Relaxed crystal structures

RbK3(SeO3)2 (P-3), relaxed in r2SCAN+rVV10:
{"group": "P-3", "cell": {"a": 6.155, "c": 7.073}, "sites": [["Rb", "1a", 0, 0, 0], ["K", "1b", 0, 0, 0.5], ["K", "2d", "1/3", "2/3", 0.363], ["Se", "2d", "1/3", "2/3", 0.8265], ["O", "6g", 0.1276, 0.3907, 0.723]]}

CsSc(SeO3)2 (P63mc), relaxed in r2SCAN+rVV10:
{"group": "P6_3mc", "cell": {"a": 5.626, "c": 12.335}, "sites": [["Cs", "2b", "1/3", "2/3", 0.755], ["Sc", "2a", 0, 0, -0.0303], ["Se", "2b", "1/3", "2/3", 0.1225], ["Se", "2b", "1/3", "2/3", 0.4341], ["O", "6c", 0.1766, 0.8234, 0.0641], ["O", "6c", 0.1774, 0.8226, 0.3709]]}

CsSc(SeO3)2 (P63), relaxed in r2SCAN+rVV10:
{"group": "P6_3", "cell": {"a": 5.609, "c": 12.399}, "sites": [["Cs", "2b", "1/3", "2/3", 0.755], ["Sc", "2a", 0, 0, -0.0299], ["Se", "2b", "1/3", "2/3", 0.1219], ["Se", "2b", "1/3", "2/3", 0.435], ["O", "6c", 0.2152, 0.8607, 0.064], ["O", "6c", 0.1927, 0.8384, 0.3719]]}

Na2Se2O7 (P-1), relaxed in r2SCAN+rVV10:
{"group": "P-1", "cell": {"a": 6.887, "b": 6.907, "c": 6.986, "alpha": 82.6, "beta": 65.48, "gamma": 81.98}, "sites": [["Na", "2i", 0.2312, 0.3534, 0.3978], ["Na", "2i", 0.2455, 0.9269, 0.7626], ["Se", "2i", 0.2553, 0.8637, 0.2775], ["Se", "2i", 0.2999, 0.4033, 0.8658], ["O", "2i", 0.1375, 0.4256, 0.1083], ["O", "2i", 0.1333, 0.6936, 0.4513], ["O", "2i", 0.1341, 0.9724, 0.1325], ["O", "2i", 0.2408, 0.2695, 0.7283], ["O", "2i", 0.3422, 0.0122, 0.3813], ["O", "2i", 0.4032, 0.6018, 0.736], ["O", "2i", 0.4829, 0.7458, 0.0819]]}
